Relaxed point defects in In3GeCaN5 (C2221)

Each is one defect in a periodic cell, named by the atoms that it adds and removes. Nearby atoms may have rearranged, and its site needn't be the most stable one. Unless it was free, the lattice is the bulk crystal's, which may come from another functional.

One interstitial In atom (Ca8Ge8In25N40, charge +2, atomic moments summing to 0.7 μB), loosely relaxed in r2SCAN:
81
Lattice="10.2881 0 0 5.1441 0 10.2671 -2.572 -11.2014 0" pbc="T T T"
N 6.04 -8.734 0.134
N -1.066 -6.836 0.146
N 1.062 -9.048 0.207
N 3.982 -6.614 0.251
In -0.188 -10.698 1.097
In 7.772 -5.681 1.218
Ca 5.338 -3.811 1.229
In 7.358 -9.895 1.268
Ge 0.017 -7.802 1.275
Ge 5.038 -7.709 1.319
In 2.501 -5.523 1.309
Ca -0.084 -3.488 1.284
In 7.672 -1.244 1.265
In 2.74 -10.026 1.355
In 2.92 -2.067 1.646
N 9.209 -9.024 2.332
N 6.195 -6.648 2.338
N 1.071 -6.745 2.361
N 4.012 -8.779 2.495
N 3.937 -0.075 2.608
N 8.971 -0.046 2.57
N 3.609 -4.269 2.742
N 6.585 -2.47 2.689
N 8.779 -4.564 2.763
N 1.318 -2.584 2.903
Ca 7.724 -7.734 3.783
In 5.143 -5.503 3.841
Ge 7.73 -3.446 3.842
In 5.1 -10.06 3.887
Ca 2.546 -7.661 3.912
In 10.257 -5.639 3.875
In 5.183 -1.36 3.902
In 10.244 -1.223 3.852
In 0.009 -10.102 4.015
Ge 2.498 -3.498 4.066
N 1.486 -4.679 5.034
N 6.638 -4.466 4.953
N 8.836 -2.415 4.961
N 3.652 -2.4 5.051
N 6.368 -0.074 5.143
N 6.284 -8.833 5.215
N 11.475 -0.047 5.15
N 1.109 -8.84 5.292
N 9.182 -6.809 5.324
N 4.099 -6.632 5.288
Ge 5.175 -7.757 6.297
In 2.543 -10.028 6.378
In 7.712 -9.96 6.39
Ge 10.272 -7.846 6.434
In 7.709 -5.665 6.402
Ca 10.279 -3.531 6.428
In 7.734 -1.236 6.402
In 2.61 -5.705 6.538
Ca 5.183 -3.464 6.462
In 12.814 -1.193 6.455
N 3.989 -8.744 7.335
N 11.391 -6.853 7.54
N 6.254 -6.817 7.507
N 9.13 -8.839 7.557
N 9.092 -0.052 7.655
N 3.864 -0.006 7.662
N 3.717 -4.474 7.886
N 8.781 -4.549 7.879
N 11.726 -2.411 7.862
N 6.644 -2.335 7.917
In 5.146 -9.934 8.612
In 10.243 -10.066 8.946
In 10.292 -5.675 8.945
Ge 12.892 -3.416 8.948
Ca 12.861 -7.954 8.998
Ca 7.713 -7.772 9.05
In 5.15 -5.64 8.953
Ge 7.722 -3.464 8.967
In 10.278 -1.267 9.004
In 5.127 -1.188 8.962
N 3.448 -10.654 9.867
N 11.885 -4.616 9.949
N 6.574 -4.446 10.069
N 8.983 -2.612 10.103
N 13.971 -2.355 10.085
N 11.522 -0.041 10.258

N in place of one Ca atom (Ca7Ge8In24N41, charge +1), loosely relaxed in r2SCAN:
80
Lattice="10.2881 0 0 5.1441 0 10.2671 -2.572 -11.2014 0" pbc="T T T"
N 3.829 -11.099 0.03
N 1.317 -0.117 0.045
N 6.306 -8.865 0.184
N 1.038 -8.807 0.172
N 4.02 -6.877 0.199
N 4.986 -3.732 0.231
N -1.191 -6.621 0.26
In 7.757 -10.02 1.312
In 2.55 -9.915 1.307
Ge 5.155 -7.87 1.311
Ge -0.046 -7.741 1.299
In 2.698 -5.548 1.281
In 7.569 -5.467 1.341
Ca -0.021 -3.502 1.305
In 7.655 -1.148 1.332
In 2.601 -1.206 1.428
N 1.086 -6.666 2.314
N 9.174 -8.819 2.412
N 6.204 -6.726 2.352
N 4.023 -8.837 2.461
N 6.5 -11.194 2.586
N 3.948 -0.01 2.574
N 1.449 -2.41 2.747
N 6.649 -2.362 2.728
N 3.592 -4.514 2.844
N 8.771 -4.457 2.792
In 0.033 -9.985 3.829
Ca 7.679 -7.753 3.835
Ca 2.607 -7.598 3.843
In 10.277 -5.609 3.84
In 5.164 -5.49 3.792
In 5.158 -1.34 3.796
In 5.125 -10.061 3.87
Ge 2.556 -3.435 3.894
Ge 7.719 -3.339 3.869
In 10.296 -1.212 3.863
N 11.71 -4.473 4.979
N 6.628 -4.421 4.954
N 3.696 -2.395 4.994
N 8.867 -2.356 5.018
N 8.964 -11.143 5.099
N 6.359 -0.042 5.126
N 1.159 -8.806 5.267
N 6.234 -8.829 5.315
N 9.2 -6.773 5.317
N 4.092 -6.643 5.377
In 7.692 -5.649 6.343
In 12.943 -1.059 6.333
In 2.618 -9.961 6.392
In 7.717 -9.962 6.41
Ge 5.129 -7.779 6.435
Ge 10.293 -7.838 6.401
In 2.54 -5.592 6.43
In 7.72 -1.149 6.399
Ca 5.087 -3.542 6.463
Ca 10.295 -3.445 6.461
N 9.192 -8.844 7.549
N 11.381 -6.763 7.517
N 6.202 -6.674 7.521
N 4.048 -8.834 7.573
N 1.407 -11.169 7.716
N 11.802 -2.211 7.736
N 9.054 -0.005 7.726
N 8.805 -4.565 7.873
N 6.645 -2.367 7.888
N 3.504 -4.476 8.037
Ge 7.618 -3.585 8.846
Ge 12.802 -3.191 8.94
In 10.438 -1.091 8.939
In 5.136 -10.053 9.009
In 10.331 -10.009 8.992
Ca 7.645 -7.797 8.974
Ca 12.876 -7.753 9.011
In 10.177 -5.796 8.968
In 5.077 -5.613 9.024
In 5.147 -1.226 9.013
N 6.641 -4.485 10.084
N 11.378 -4.105 10.082
N 9.51 -2.686 10.128
N 13.934 -2.337 10.146

N in place of one Ca atom (Ca7Ge8In24N41, charge +3), loosely relaxed in r2SCAN:
80
Lattice="10.2881 0 0 5.1441 0 10.2671 -2.572 -11.2014 0" pbc="T T T"
N 3.833 -11.097 0.031
N 1.269 -0.056 0.033
N 1.042 -8.85 0.178
N 6.281 -8.832 0.164
N 4.001 -6.832 0.216
N -1.165 -6.699 0.245
N 5.393 -3.458 0.212
N 4.54 -2.669 0.228
In 7.702 -9.975 1.314
In 2.552 -9.922 1.326
Ge 5.142 -7.856 1.305
Ge -0.031 -7.801 1.313
In 2.63 -5.574 1.306
Ca 0.003 -3.458 1.307
In 7.655 -1.139 1.338
In 7.724 -5.628 1.467
In 2.457 -0.982 1.559
N 1.082 -6.713 2.331
N 4.032 -8.839 2.446
N 9.162 -8.843 2.427
N 6.212 -6.753 2.364
N 1.372 -11.155 2.63
N 6.482 -11.19 2.582
N 6.634 -2.391 2.697
N 3.621 -4.448 2.759
N 8.83 -4.441 2.794
N 1.426 -2.362 2.761
In 5.146 -5.489 3.749
In 10.293 -5.625 3.849
Ge 7.721 -3.352 3.846
In 5.15 -1.34 3.775
In 5.103 -10.068 3.872
In 0.021 -9.956 3.893
Ca 7.664 -7.802 3.87
Ca 2.612 -7.649 3.851
Ge 2.561 -3.413 3.853
In 10.26 -1.2 3.889
N 11.735 -4.464 4.944
N 6.631 -4.443 4.91
N 3.685 -2.394 4.98
N 8.848 -2.372 5.014
N 8.943 -11.153 5.136
N 6.342 -0.058 5.115
N 6.209 -8.851 5.322
N 1.156 -8.795 5.3
N 9.196 -6.775 5.318
N 4.096 -6.633 5.352
In 7.674 -5.667 6.307
In 12.934 -1.073 6.321
In 2.61 -9.978 6.383
In 7.695 -9.947 6.409
Ge 5.116 -7.78 6.419
Ge 10.281 -7.835 6.408
In 2.532 -5.609 6.388
Ca 5.076 -3.589 6.388
Ca 10.291 -3.465 6.429
In 7.708 -1.16 6.369
N 6.21 -6.693 7.509
N 11.366 -6.735 7.505
N 4.032 -8.834 7.554
N 9.168 -8.825 7.564
N 1.371 -11.178 7.704
N 9.023 -0.024 7.726
N 6.574 -2.363 7.83
N 11.775 -2.289 7.807
N 8.795 -4.525 7.873
N 3.541 -4.527 8.003
Ge 7.458 -3.66 8.726
In 10.098 -5.855 8.915
Ge 12.993 -3.163 8.852
In 10.489 -0.98 8.869
In 5.113 -10.036 8.996
In 10.336 -9.986 8.982
Ca 7.624 -7.808 8.993
Ca 12.862 -7.751 8.981
In 5.078 -5.674 9.017
In 5.152 -1.183 8.995
N 6.609 -4.498 10.073
N 13.962 -2.321 10.143
N 11.411 -4.248 10.204

N in place of one Ca atom (Ca7Ge8In24N41, charge -1), loosely relaxed in r2SCAN:
80
Lattice="10.2881 0 0 5.1441 0 10.2671 -2.572 -11.2014 0" pbc="T T T"
N 3.839 -11.173 0.04
N 1.265 -0.045 0.003
N 6.291 -8.854 0.167
N 1.111 -8.83 0.153
N 4.056 -6.825 0.211
N -1.117 -6.7 0.25
N 4.349 -3.423 0.504
In 2.708 -5.491 1.231
In 7.742 -9.992 1.294
In 2.58 -9.939 1.299
Ge 0.013 -7.772 1.286
Ge 5.167 -7.84 1.305
In 7.645 -5.492 1.333
Ca 0.011 -3.514 1.288
In 7.685 -1.24 1.299
In 2.591 -1.073 1.384
N 1.122 -6.675 2.308
N 4.049 -8.852 2.441
N 9.212 -8.845 2.415
N 6.257 -6.764 2.373
N 1.382 -11.168 2.608
N 9.08 -0.016 2.563
N 1.48 -2.366 2.702
N 8.828 -4.456 2.803
N 6.689 -2.336 2.794
N 3.594 -4.531 2.864
Ca 7.708 -7.781 3.847
Ca 2.618 -7.625 3.82
In 10.306 -5.631 3.834
In 5.196 -5.52 3.769
In 5.151 -1.311 3.794
In 5.133 -10.091 3.85
In 0.041 -9.988 3.891
Ge 2.559 -3.401 3.87
Ge 7.758 -3.363 3.883
In 10.305 -1.224 3.862
N 1.459 -4.466 4.95
N 6.664 -4.466 4.932
N 3.667 -2.356 4.984
N 8.896 -2.373 5.043
N 8.96 -11.176 5.133
N 6.347 -0.023 5.133
N 6.235 -8.877 5.303
N 1.156 -8.767 5.293
N 9.199 -6.767 5.313
N 4.105 -6.684 5.332
In 2.586 -9.955 6.406
In 7.719 -9.975 6.433
Ge 5.132 -7.809 6.412
Ge 10.3 -7.779 6.443
In 7.705 -5.654 6.38
In 2.571 -5.609 6.417
Ca 5.136 -3.495 6.373
In 7.728 -1.137 6.392
In 12.874 -1.136 6.409
Ca 10.303 -3.531 6.472
N 6.231 -6.754 7.498
N 11.319 -6.648 7.52
N 4.009 -8.806 7.578
N 9.191 -8.846 7.555
N 1.352 -11.18 7.7
N 9.061 -0.026 7.745
N 6.562 -2.325 7.797
N 3.685 -4.453 7.874
N 8.756 -4.528 7.886
N 11.761 -2.344 7.866
Ge 7.57 -3.481 8.84
In 5.137 -10.019 8.996
In 10.318 -10.02 8.998
Ca 7.723 -7.727 8.983
Ca 12.815 -7.638 9.012
In 5.1 -5.657 8.979
Ge 12.889 -3.393 8.977
In 5.127 -1.214 8.986
In 10.382 -1.157 9.007
In 10.235 -5.499 9.142
N 6.594 -4.505 10.025
N 11.862 -4.51 10.001
N 8.824 -2.569 10.108
N 13.994 -2.369 10.116

N in place of one Ca atom (Ca7Ge8In24N41, charge +2, atomic moments summing to 0.7 μB), loosely relaxed in r2SCAN:
80
Lattice="10.2881 0 0 5.1441 0 10.2671 -2.572 -11.2014 0" pbc="T T T"
N 3.819 -11.113 0.016
N 1.307 -0.109 0.038
N 6.3 -8.855 0.181
N 1.04 -8.806 0.161
N 4.023 -6.868 0.192
N -1.192 -6.621 0.261
N 5.012 -3.698 0.328
In 2.629 -5.625 1.244
In 7.743 -10.02 1.303
In 2.556 -9.908 1.291
Ge 5.156 -7.864 1.31
Ge -0.055 -7.758 1.286
In 7.568 -5.454 1.334
Ca -0.021 -3.464 1.304
In 7.631 -1.163 1.325
In 2.617 -1.159 1.41
N 1.087 -6.706 2.329
N 9.172 -8.83 2.404
N 6.206 -6.719 2.353
N 4.033 -8.84 2.454
N 1.385 -11.186 2.577
N 9.054 -0.004 2.57
N 1.461 -2.364 2.735
N 6.618 -2.395 2.724
N 8.777 -4.451 2.785
N 3.526 -4.599 2.899
In 0.028 -9.986 3.832
Ca 7.703 -7.751 3.83
In 5.195 -5.555 3.844
In 10.269 -5.617 3.813
In 5.178 -1.291 3.797
In 5.134 -10.058 3.871
Ca 2.594 -7.665 3.855
Ge 2.547 -3.329 3.903
Ge 7.714 -3.35 3.87
In 10.273 -1.194 3.869
N 1.503 -4.511 4.899
N 6.621 -4.419 4.969
N 3.708 -2.358 4.987
N 8.869 -2.375 5.017
N 8.958 -11.144 5.095
N 6.371 -0.037 5.137
N 1.15 -8.822 5.282
N 6.244 -8.818 5.304
N 9.215 -6.748 5.322
N 4.083 -6.67 5.361
In 12.927 -1.043 6.347
In 2.617 -9.966 6.405
In 7.717 -9.96 6.404
Ge 5.139 -7.787 6.436
Ge 10.299 -7.831 6.405
In 2.571 -5.598 6.437
In 7.693 -5.647 6.357
Ca 10.312 -3.505 6.42
In 7.741 -1.15 6.4
Ca 5.096 -3.495 6.473
N 9.195 -8.842 7.542
N 6.2 -6.673 7.521
N 11.387 -6.737 7.509
N 4.051 -8.832 7.567
N 1.399 -11.175 7.72
N 11.782 -2.244 7.716
N 9.056 0 7.725
N 8.814 -4.549 7.883
N 6.66 -2.351 7.899
N 3.517 -4.469 8.031
Ge 7.623 -3.576 8.857
Ge 12.791 -3.201 8.935
In 10.425 -1.113 8.925
In 5.134 -10.051 9.003
In 10.326 -10.006 8.995
Ca 7.653 -7.807 8.957
Ca 12.874 -7.753 9.006
In 10.187 -5.78 8.97
In 5.077 -5.614 9.026
In 5.14 -1.227 9.016
N 6.636 -4.471 10.093
N 11.371 -4.102 10.118
N 13.918 -2.342 10.138
N 9.503 -2.676 10.174

N in place of one Ca atom (Ca7Ge8In24N41, charge +4, atomic moments summing to 0.7 μB), loosely relaxed in r2SCAN:
80
Lattice="10.2881 0 0 5.1441 0 10.2671 -2.572 -11.2014 0" pbc="T T T"
N 3.83 -11.114 0.023
N 1.257 -0.042 0.024
N 1.046 -8.853 0.17
N 6.275 -8.821 0.158
N 4.002 -6.824 0.21
N -1.165 -6.695 0.246
N 5.372 -3.483 0.201
N 4.509 -2.694 0.243
In 7.689 -9.967 1.305
In 2.56 -9.918 1.311
Ge 5.139 -7.854 1.301
Ge -0.033 -7.811 1.297
In 2.584 -5.623 1.262
Ca -0.011 -3.424 1.309
In 7.638 -1.15 1.339
In 7.724 -5.623 1.46
In 2.461 -0.926 1.543
N 1.086 -6.734 2.34
N 4.038 -8.84 2.444
N 9.164 -8.845 2.42
N 6.207 -6.743 2.361
N 6.473 -11.199 2.567
N 1.383 -11.142 2.634
N 6.601 -2.411 2.701
N 1.441 -2.325 2.748
N 8.824 -4.433 2.793
N 3.547 -4.54 2.85
In 10.282 -5.634 3.826
In 5.187 -5.548 3.815
In 5.173 -1.291 3.797
In 5.114 -10.066 3.871
In 0.014 -9.956 3.893
Ca 7.686 -7.788 3.866
Ca 2.6 -7.693 3.861
Ge 7.716 -3.353 3.854
Ge 2.548 -3.311 3.882
In 10.242 -1.183 3.892
N 1.513 -4.505 4.877
N 6.64 -4.445 4.93
N 3.694 -2.354 4.991
N 8.856 -2.384 5.014
N 8.935 -11.149 5.13
N 6.354 -0.038 5.134
N 1.147 -8.809 5.307
N 6.222 -8.844 5.309
N 9.212 -6.756 5.32
N 4.091 -6.66 5.347
In 7.684 -5.673 6.326
In 12.911 -1.049 6.339
In 2.604 -9.975 6.402
In 7.696 -9.945 6.41
Ge 5.131 -7.793 6.421
Ge 10.289 -7.83 6.409
In 2.559 -5.616 6.397
Ca 5.099 -3.545 6.395
Ca 10.309 -3.519 6.395
In 7.72 -1.161 6.369
N 6.21 -6.694 7.513
N 11.379 -6.722 7.495
N 4.037 -8.831 7.551
N 9.173 -8.82 7.557
N 1.36 -11.181 7.713
N 9.024 -0.023 7.72
N 6.59 -2.35 7.844
N 11.755 -2.309 7.796
N 8.804 -4.516 7.88
N 3.564 -4.518 7.988
Ge 7.474 -3.648 8.738
Ge 12.993 -3.164 8.834
In 10.108 -5.86 8.906
In 10.474 -0.996 8.867
In 5.118 -10.034 8.989
In 10.327 -9.981 8.985
Ca 7.628 -7.825 8.982
Ca 12.866 -7.755 8.979
In 5.08 -5.674 9.021
In 5.149 -1.182 8.997
N 6.602 -4.476 10.082
N 13.942 -2.32 10.134
N 11.401 -4.266 10.207

N in place of one Ge atom (Ca8Ge7In24N41, charge +1), loosely relaxed in r2SCAN:
80
Lattice="10.2881 0 0 5.1441 0 10.2671 -2.572 -11.2014 0" pbc="T T T"
N -1.404 -11.082 0
N 6.382 -0.019 0.02
N 1.131 -8.794 0.124
N -1.107 -6.773 0.188
N 6.048 -8.591 0.359
N 4.253 -6.961 0.399
In 2.644 -9.883 1.216
In 7.642 -5.674 1.211
In 7.643 -9.879 1.349
Ge 0 -7.816 1.286
N 5.142 -7.78 1.283
In 2.648 -5.674 1.348
Ca 0.02 -3.566 1.3
Ca 5.119 -3.394 1.27
In 7.741 -1.193 1.285
In 2.549 -1.061 1.28
N 4.239 -8.581 2.198
N 6.039 -6.971 2.163
N 9.153 -8.788 2.444
N 1.116 -6.772 2.379
N 1.398 -11.09 2.55
N 9.059 -0.006 2.563
N 8.743 -4.61 2.748
N 6.612 -2.374 2.72
N 1.467 -2.33 2.702
N 3.673 -4.434 2.762
In 5.229 -9.939 3.78
Ca 2.584 -7.878 3.816
Ca 7.706 -7.555 3.821
In 5.064 -5.711 3.769
Ge 7.691 -3.464 3.821
In 5.169 -1.175 3.829
In -0.038 -10.027 3.862
In 10.326 -5.627 3.863
Ge 2.585 -3.343 3.853
In 10.27 -1.248 3.871
N 6.607 -4.62 4.84
N 1.496 -4.436 4.925
N 8.804 -2.447 4.979
N 3.706 -2.304 4.981
N 3.839 -11.106 5.066
N 11.495 0 5.145
N 6.298 -8.762 5.245
N 1.089 -8.856 5.302
N 4.006 -6.786 5.298
N 9.239 -6.715 5.368
In 2.578 -9.961 6.42
In 7.711 -9.932 6.41
Ge 5.14 -7.805 6.394
Ge 10.292 -7.822 6.441
In 2.567 -5.621 6.406
In 7.721 -5.613 6.422
Ca 5.148 -3.536 6.369
In 7.711 -1.154 6.382
In 12.862 -1.119 6.447
Ca 10.285 -3.519 6.462
N 4.048 -8.831 7.53
N 11.419 -6.783 7.526
N 6.21 -6.72 7.474
N 9.138 -8.788 7.588
N 6.481 -11.193 7.67
N 11.622 -11.118 7.774
N 6.6 -2.403 7.843
N 3.651 -4.474 7.894
N 11.755 -2.349 7.861
N 8.823 -4.579 7.995
In 5.165 -10.011 8.963
Ca 12.844 -7.859 9.018
Ca 7.73 -7.584 9.019
In 5.115 -5.63 8.975
Ge 7.72 -3.423 9.009
Ge 12.868 -3.384 8.982
In 5.15 -1.212 8.998
In 10.277 -1.209 8.967
In 10.219 -9.961 9.055
In 10.36 -5.703 9.053
N 6.689 -4.592 10.08
N 11.752 -4.441 10.074
N 14.008 -2.401 10.13
N 8.778 -2.304 10.107

N in place of one Ge atom (Ca8Ge7In24N41, charge -1), loosely relaxed in r2SCAN:
80
Lattice="10.2881 0 0 5.1441 0 10.2671 -2.572 -11.2014 0" pbc="T T T"
N 3.808 -11.192 0.009
N 1.157 -8.835 0.134
N -1.062 -6.77 0.117
N 6.137 -7.818 0.296
N 4.281 -6.485 0.422
N 5.434 -7.02 1
In 7.58 -9.974 1.11
Ge -0.017 -7.856 1.24
In 7.808 -5.575 1.169
Ca 5.153 -3.638 1.271
Ca 0.009 -3.542 1.26
In 2.561 -1.233 1.259
In 7.703 -1.168 1.281
In 2.579 -9.983 1.356
In 2.54 -5.6 1.409
N 6.006 -6.475 2.152
N 9.086 -8.851 2.327
N 1.019 -6.757 2.357
N 6.469 -11.176 2.535
N 3.833 -0.07 2.533
N 3.754 -8.989 2.715
N 1.387 -2.392 2.707
N 6.575 -2.417 2.681
N 8.782 -4.527 2.766
N 3.589 -4.415 2.819
Ca 7.567 -7.702 3.686
In -0.057 -10.057 3.782
Ge 7.687 -3.42 3.824
In 5.111 -1.232 3.804
In 10.246 -1.2 3.818
In 5.067 -10.081 3.854
Ca 2.505 -7.698 3.928
In 10.241 -5.662 3.88
In 5.019 -5.571 3.884
Ge 2.494 -3.359 3.877
N 6.615 -4.543 4.896
N 11.726 -4.5 4.941
N 8.811 -2.402 4.942
N 3.637 -2.365 4.976
N 8.904 -11.198 5.121
N 6.272 -8.857 5.244
N 6.373 -0.15 5.18
N 1.059 -8.935 5.283
N 9.134 -6.878 5.285
N 4.08 -6.732 5.395
In 2.578 -10.048 6.367
In 7.733 -9.941 6.438
Ge 5.174 -7.868 6.413
Ge 10.272 -7.891 6.408
In 7.703 -5.69 6.384
In 2.592 -5.567 6.422
Ca 5.172 -3.398 6.379
Ca 10.27 -3.44 6.405
In 7.743 -1.212 6.443
In 12.843 -1.13 6.395
N 11.405 -6.776 7.421
N 4.058 -8.911 7.508
N 6.307 -6.861 7.532
N 9.215 -8.86 7.641
N 3.929 -0.056 7.673
N 9.098 -0.038 7.688
N 11.763 -2.374 7.835
N 8.804 -4.554 7.866
N 3.727 -4.444 7.871
N 6.645 -2.435 7.883
Ca 12.857 -7.842 8.937
In 5.188 -5.65 8.92
In 10.39 -5.579 8.869
Ge 12.916 -3.362 8.947
In 5.195 -10.064 8.977
Ge 7.757 -3.46 8.99
In 5.176 -1.232 8.975
In 10.32 -1.235 9.009
In 10.427 -10.044 9.104
Ca 7.866 -7.659 9.127
N 11.83 -4.47 9.99
N 6.693 -4.585 10.059
N 8.874 -2.447 10.116
N 14.002 -2.377 10.123
N 6.422 -0.033 10.249

N in place of one Ge atom (Ca8Ge7In24N41, charge +2, atomic moments summing to 0.7 μB), loosely relaxed in r2SCAN:
80
Lattice="10.2881 0 0 5.1441 0 10.2671 -2.572 -11.2014 0" pbc="T T T"
N 6.379 -0.024 0.023
N 1.131 -8.778 0.113
N -1.11 -6.782 0.181
N 6.017 -8.616 0.387
N 4.278 -6.947 0.411
In 2.608 -9.904 1.192
In 7.668 -5.656 1.199
Ge 0.001 -7.814 1.286
N 5.141 -7.781 1.283
Ca 0.023 -3.564 1.299
Ca 5.117 -3.377 1.27
In 7.742 -1.202 1.286
In 2.547 -1.062 1.281
In 7.679 -9.896 1.373
In 2.624 -5.658 1.36
N 6.011 -6.952 2.148
N 4.267 -8.612 2.172
N 1.12 -6.781 2.387
N 9.156 -8.773 2.455
N 1.393 -11.084 2.556
N 9.062 -0.009 2.558
N 6.614 -2.372 2.723
N 1.466 -2.329 2.701
N 8.746 -4.618 2.753
N 3.672 -4.427 2.755
In 5.251 -9.968 3.806
Ca 2.577 -7.917 3.818
Ca 7.717 -7.522 3.83
In 5.044 -5.688 3.787
Ge 7.689 -3.465 3.819
In 5.17 -1.174 3.829
In -0.044 -10.027 3.872
In 10.338 -5.626 3.873
Ge 2.584 -3.337 3.855
In 10.274 -1.253 3.875
N 6.607 -4.626 4.836
N 1.5 -4.432 4.93
N 8.8 -2.447 4.973
N 3.709 -2.303 4.978
N 3.839 -11.107 5.07
N 11.493 0 5.148
N 6.307 -8.753 5.235
N 1.084 -8.856 5.312
N 3.994 -6.8 5.284
N 9.247 -6.706 5.379
In 2.578 -9.964 6.421
In 7.712 -9.928 6.41
Ge 5.14 -7.804 6.384
In 2.566 -5.627 6.407
In 7.722 -5.605 6.422
Ca 5.146 -3.535 6.373
In 7.714 -1.159 6.387
In 12.864 -1.123 6.442
Ge 10.292 -7.819 6.451
Ca 10.286 -3.506 6.458
N 4.054 -8.832 7.522
N 11.431 -6.798 7.541
N 6.202 -6.712 7.461
N 9.132 -8.777 7.597
N 6.484 -11.19 7.666
N 11.625 -11.12 7.776
N 6.6 -2.405 7.843
N 3.644 -4.473 7.893
N 11.757 -2.342 7.867
N 8.823 -4.578 7.995
In 5.173 -10.011 8.955
In 10.196 -9.99 9.03
Ca 12.853 -7.898 9.017
Ca 7.717 -7.551 9.009
In 10.376 -5.679 9.034
In 5.105 -5.632 8.965
Ge 7.718 -3.422 9.008
Ge 12.871 -3.38 8.982
In 5.155 -1.214 8.999
In 10.267 -1.214 8.964
N 6.69 -4.606 10.073
N 11.751 -4.433 10.081
N 14.011 -2.4 10.13
N 8.77 -2.302 10.108
N 3.743 -11.072 10.261

N in place of one In atom (Ca8Ge8In23N41, charge +2), loosely relaxed in r2SCAN:
80
Lattice="10.2881 0 0 5.1441 0 10.2671 -2.572 -11.2014 0" pbc="T T T"
N 6.334 -0.022 0
N 1.116 -8.837 0.126
N 4.214 -6.889 0.199
N -1.119 -6.738 0.189
N -2.165 -10.917 0.437
N 6.388 -9.363 0.483
N 7.061 -10.413 1.067
In 2.667 -5.634 1.244
In 7.634 -1.253 1.22
In 2.541 -9.983 1.288
Ge -0.022 -7.804 1.309
In 7.693 -5.585 1.276
Ca 0.026 -3.602 1.268
Ca 5.072 -3.361 1.284
Ge 5.161 -7.907 1.44
In 2.456 -1.069 1.397
N 6.569 -11.011 2.224
N 1.117 -6.653 2.278
N 6.268 -6.783 2.392
N 3.965 -8.864 2.478
N 9.279 -8.778 2.474
N 3.905 0 2.571
N 1.436 -2.416 2.714
N 6.607 -2.331 2.725
N 3.694 -4.485 2.761
N 8.788 -4.489 2.783
In 10.338 -1.142 3.74
In 0.038 -9.94 3.845
Ca 7.79 -7.793 3.824
In 10.28 -5.65 3.843
Ge 7.744 -3.357 3.838
In 5.098 -9.996 3.875
Ca 2.534 -7.618 3.861
In 5.203 -5.576 3.862
Ge 2.572 -3.445 3.857
In 5.122 -1.222 3.866
N 1.499 -4.536 4.939
N 8.852 -2.223 4.882
N 6.667 -4.405 4.956
N 3.679 -2.392 4.97
N 3.794 -11.196 5.123
N 8.963 -11.172 5.078
N 6.262 -8.856 5.273
N 1.154 -8.8 5.323
N 4.085 -6.694 5.333
N 9.238 -6.726 5.407
In 7.757 -9.96 6.372
In 2.582 -9.949 6.405
Ge 5.165 -7.78 6.381
In 7.749 -5.566 6.437
Ca 5.144 -3.463 6.443
Ca 10.289 -3.428 6.356
In 12.843 -1.174 6.36
In 7.709 -1.132 6.393
Ge 10.336 -7.809 6.474
In 2.575 -5.644 6.486
N 4.037 -8.803 7.536
N 6.26 -6.744 7.483
N 9.195 -8.858 7.574
N 11.461 -6.841 7.63
N 6.514 -11.195 7.655
N 3.91 -0.002 7.666
N 11.74 -2.334 7.849
N 3.654 -4.449 7.92
N 8.847 -4.39 7.932
N 6.584 -2.256 7.91
In 5.328 -9.862 8.825
In 10.208 -10.176 8.921
Ca 7.781 -7.666 8.988
In 5.117 -5.653 8.967
In 10.345 -5.6 8.993
Ge 7.691 -3.352 9.004
Ge 12.837 -3.388 8.98
In 5.049 -1.217 8.991
In 10.234 -1.246 8.969
Ca 12.865 -8.041 9.193
N 6.683 -4.548 10.017
N 11.729 -4.391 10.11
N 13.973 -2.391 10.134
N 8.678 -2.199 10.152

N in place of one In atom (Ca8Ge8In23N41, charge +4), loosely relaxed in r2SCAN:
80
Lattice="10.2881 0 0 5.1441 0 10.2671 -2.572 -11.2014 0" pbc="T T T"
N 8.386 -1.892 0.022
N 6.636 -0.31 0.01
N 1.214 -0.01 0.043
N 6.24 -8.838 0.144
N 7.529 -1.092 0.109
N 1.119 -8.912 0.163
N -1.08 -6.767 0.24
N 3.978 -6.763 0.25
In 7.676 -9.986 1.311
Ge 0.006 -7.85 1.293
Ge 5.116 -7.822 1.289
In 7.736 -5.636 1.334
In 2.525 -5.519 1.294
Ca 5.19 -3.374 1.29
Ca 10.139 -3.133 1.292
In 2.564 -1.161 1.334
In 2.475 -9.894 1.476
N 1.129 -6.8 2.343
N 4.051 -8.896 2.414
N 9.191 -8.866 2.424
N 6.235 -6.779 2.353
N 3.924 -0.054 2.618
N 8.842 -4.417 2.711
N 1.462 -2.37 2.748
N 6.661 -11.084 2.792
N 3.698 -4.446 2.754
N 6.56 -2.439 2.889
In 10.307 -5.611 3.739
In 5.172 -5.61 3.813
Ge 2.594 -3.396 3.846
In 5.16 -10.062 3.876
In 0.002 -10.035 3.878
Ca 7.709 -7.755 3.867
Ca 2.625 -7.679 3.862
Ge 7.772 -3.415 3.885
In 5.159 -1.244 3.932
In 10.345 -1.245 3.954
N 1.527 -4.537 4.867
N 6.684 -4.546 4.908
N 3.692 -2.41 5.03
N 8.882 -2.411 5.032
N 3.805 -11.178 5.17
N 8.995 -11.184 5.2
N 1.121 -8.791 5.275
N 6.244 -8.817 5.333
N 9.219 -6.641 5.315
N 4.107 -6.706 5.352
In 7.715 -9.954 6.406
In 2.584 -9.91 6.38
Ge 10.289 -7.743 6.368
In 2.577 -5.651 6.363
Ca 10.235 -3.741 6.356
Ca 5.161 -3.583 6.406
In 7.735 -1.171 6.366
In 12.871 -1.201 6.4
Ge 5.138 -7.803 6.456
In 7.692 -5.64 6.454
N 9.146 -8.757 7.51
N 6.186 -6.693 7.546
N 11.347 -6.683 7.499
N 4.006 -8.817 7.585
N 1.316 -11.199 7.675
N 6.466 -11.161 7.693
N 6.606 -2.387 7.812
N 11.666 -2.41 7.798
N 3.648 -4.494 7.938
N 8.73 -4.498 7.981
In 10.442 -9.804 8.8
Ge 12.583 -3.654 8.775
In 10.07 -1.408 8.783
In 5.34 -1.026 8.782
In 5.129 -10.021 8.994
Ca 7.67 -7.747 9.008
Ca 12.872 -7.642 9.005
In 10.183 -5.686 9.031
Ge 7.643 -3.402 9.028
In 5.144 -5.602 9.082
N 11.732 -4.544 10.093
N 8.781 -2.368 10.14
N 6.491 -4.334 10.163
